Relaxed surfaces of GaBeTeAs (R3m)

Miller indices refer to the conventional cell with roughly a = 4.0 Å, c = 19.7 Å. A slab's termination, or an adsorbate's site, needn't be the most stable one. Unless it was free, the lattice is the bulk crystal's, which may come from another functional.

A (01-18) slab (7 As, 7 Be, 7 Ga and 7 Te atoms), relaxed in r2SCAN with the first 12 atoms held:
28
Lattice="4.0068 0 0 0 11.3308 0 0 0 26.4758" pbc="T T F"
Ga 0 5.651 11.135
As 2.003 4.252 11.16
Be 0 0.127 11.335
Te 2.003 10.033 11.323
Ga 2.003 2.817 13.138
As 0 1.418 13.163
Te 0 7.199 13.326
Be 2.003 8.624 13.338
Ga 0 11.314 15.14
As 2.003 9.915 15.165
Te 2.003 4.365 15.328
Be 0 5.79 15.341
As 2.003 9.789 6.987
Te 2.003 4.276 7.136
Be 0 5.423 7.736
Ga 0 10.935 7.659
As 0 7.089 9.147
Ga 2.003 8.474 9.101
Te 0 1.597 9.348
Be 2.003 3.047 9.259
As 0 7.092 17.161
Ga 2.003 8.476 17.162
Te 0 1.559 17.324
Be 2.003 3.01 17.448
Ga 0 5.274 18.774
Be 0 11.046 18.81
As 2.003 4.11 19.407
Te 2.003 9.922 19.441

A (11-20) slab (7 As, 7 Be, 7 Ga and 7 Te atoms), relaxed in r2SCAN:
28
Lattice="6.9364 0 0 -2.3146 6.5427 0 0 0 26.2805" pbc="T T F"
As 4.729 4.017 6.903
Te 2.507 0.884 6.978
Be 2.798 3.202 7.573
Ga -2.094 6.288 7.618
Ga 5.688 3.335 9.05
Be 3.6 0.119 9.066
Te 1.299 4.207 9.137
As 5.701 0.883 9.155
Te 2.447 0.925 11.121
Be 2.479 3.39 11.145
As 4.595 4.126 11.12
Ga 6.85 0.029 11.161
Be 3.607 0.118 13.14
As 5.712 0.872 13.14
Ga 5.713 3.317 13.14
Te 1.308 4.202 13.14
Ga 6.85 0.029 15.12
Be 2.479 3.39 15.135
Te 2.447 0.925 15.16
As 4.595 4.126 15.161
As 5.701 0.883 17.125
Te 1.299 4.207 17.143
Be 3.6 0.119 17.214
Ga 5.688 3.335 17.231
Be 2.798 3.202 18.708
Ga -2.094 6.288 18.663
Te 2.507 0.884 19.302
As 4.729 4.017 19.378

A (01-18) slab (14 As, 14 Be, 14 Ga and 14 Te atoms), relaxed in r2SCAN with the first 28 atoms held:
56
Lattice="4.0068 0 0 0 22.6616 0 0 0 28.2906" pbc="T T F"
Be 0 0.123 11.147
Te 2.003 10.028 11.135
Be 0 11.453 11.147
Te 2.003 21.359 11.135
As 0 1.414 12.975
Ga 2.003 2.813 12.95
As 0 12.745 12.975
Ga 2.003 14.144 12.95
Te 0 7.195 13.138
Te 0 18.525 13.138
Be 2.003 8.62 13.15
Be 2.003 19.95 13.15
As 2.003 9.911 14.977
Ga 0 11.31 14.953
As 2.003 21.242 14.977
Ga 0 22.641 14.953
Te 2.003 4.361 15.14
Te 2.003 15.692 15.14
Be 0 5.786 15.153
Be 0 17.117 15.153
As 0 7.077 16.98
Ga 2.003 8.476 16.955
As 0 18.408 16.98
Ga 2.003 19.807 16.955
Te 0 1.527 17.143
Te 0 12.858 17.143
Be 2.003 2.952 17.155
Be 2.003 14.283 17.155
Te 2.003 4.14 6.974
Be 0 5.214 7.53
As 0 18.234 8.777
As 0 6.947 8.913
Te 0 12.701 9.006
Te 0 1.362 9.064
Be 2.003 2.731 9.094
Ga 2.003 8.119 9.41
Ga 2.003 19.387 9.438
Be 2.003 13.871 9.581
As 2.003 4.144 10.908
Ga 0 16.96 10.914
As 2.003 15.568 10.956
Ga 0 5.499 11.05
Ga 0 5.412 18.634
As 2.003 15.552 18.996
Ga 0 16.925 18.969
As 2.003 4.196 19.104
Te 2.003 21.374 19.144
Te 2.003 9.854 19.176
Be 0 11.295 19.182
Be 0 0.141 19.254
Ga 2.003 13.632 20.536
Be 2.003 19.515 20.634
Ga 2.003 2.324 20.681
As 0 12.478 21.134
As 0 1.183 21.274
Te 0 18.407 21.253

A (01-15) slab (6 As, 6 Be, 6 Ga and 6 Te atoms), relaxed in r2SCAN with the first 8 atoms held:
24
Lattice="4.0068 0 0 2.0034 8.7298 0 0 0 28.7388" pbc="T T F"
Be 4.007 2.918 12.329
Te 2.003 1.528 12.644
Ga 2.003 5.95 13.466
As 4.007 4.594 13.811
Be 2.003 0.619 14.928
Te 2.003 7.959 15.243
Ga 4.007 3.651 16.065
As 2.003 2.295 16.41
Te 2.003 5.967 7.229
Be 4.007 7.207 7.575
Ga 4.007 1.755 8.508
As 2.003 0.435 8.562
Be 2.004 5.268 9.595
Te 4.007 3.883 10.031
Ga 4.007 8.243 10.928
As 2.003 6.871 11.164
Be 2.004 7.009 17.527
Te 4.007 5.619 17.845
Ga 2.003 1.434 18.761
As 4.007 0.018 18.932
Be 4.007 4.664 20.225
Te 2.003 3.266 20.603
Ga 2.003 7.323 20.903
As 4.007 6.327 21.766
